Relaxed surfaces of ScHfN2 (R-3m)

Miller indices refer to the conventional cell with roughly a = 3.2 Å, c = 15.7 Å. A slab's termination, or an adsorbate's site, needn't be the most stable one. Unless it was free, the lattice is the bulk crystal's, which may come from another functional.

A (10-14) slab with Cl added as an adsorbate (ClHf8N16Sc8), relaxed in r2SCAN with the first 16 atoms held:
33
Lattice="6.3762 0 0 0 6.3798 0 0 0 21.7946" pbc="T T F"
Sc 1.594 1.609 6.338
Sc 4.782 1.609 6.338
N 0 3.245 6.255
N 3.188 3.245 6.255
N 0 6.347 6.273
N 3.188 6.347 6.273
Hf 1.594 4.784 6.381
Hf 4.782 4.784 6.381
N 1.594 1.602 8.469
N 4.782 1.602 8.469
N 1.594 4.798 8.451
N 4.782 4.798 8.451
Hf 0 0.037 8.568
Hf 3.188 0.037 8.568
Sc 0 3.164 8.561
Sc 3.188 3.164 8.561
N 0 0.007 10.809
N 3.188 0.004 10.832
Hf 1.613 1.587 10.75
Hf 4.763 1.587 10.75
N 0 3.182 10.848
N 3.188 3.175 10.839
Sc 1.616 4.792 10.76
Sc 4.76 4.793 10.76
Hf 0 3.201 12.932
N 1.583 1.625 12.973
N 4.795 1.625 12.973
N 1.581 4.746 12.993
N 4.796 4.746 12.993
Sc 0 6.369 12.953
Sc 3.189 6.375 12.985
Hf 3.189 3.201 13.168
Cl 3.188 3.152 15.594

A (10-14) slab with Cl added as an adsorbate (ClHf8N16Sc8), relaxed in r2SCAN with the first 16 atoms held:
33
Lattice="6.3762 0 0 0 6.3798 0 0 0 21.7946" pbc="T T F"
Sc 1.594 1.609 6.338
Sc 4.782 1.609 6.338
N 0 3.245 6.255
N 3.188 3.245 6.255
N 0 6.347 6.273
N 3.188 6.347 6.273
Hf 1.594 4.784 6.381
Hf 4.782 4.784 6.381
N 1.594 1.602 8.469
N 4.782 1.602 8.469
N 1.594 4.798 8.451
N 4.782 4.798 8.451
Hf 0 0.037 8.568
Hf 3.188 0.037 8.568
Sc 0 3.164 8.561
Sc 3.188 3.164 8.561
Hf 1.585 1.554 10.747
Hf 4.791 1.554 10.747
N 0 0.008 10.826
N 3.188 0.002 10.838
N 3.188 3.18 10.835
Sc 1.582 4.826 10.757
Sc 4.794 4.826 10.757
N 0 3.181 10.852
Hf 0 3.2 12.941
Hf 3.188 3.202 12.916
N 1.606 1.651 12.972
N 4.77 1.65 12.972
N 1.607 4.721 12.994
N 4.769 4.721 12.994
Sc 3.188 6.372 13
Sc 0 6.374 13.219
Cl 0.004 0.046 15.599
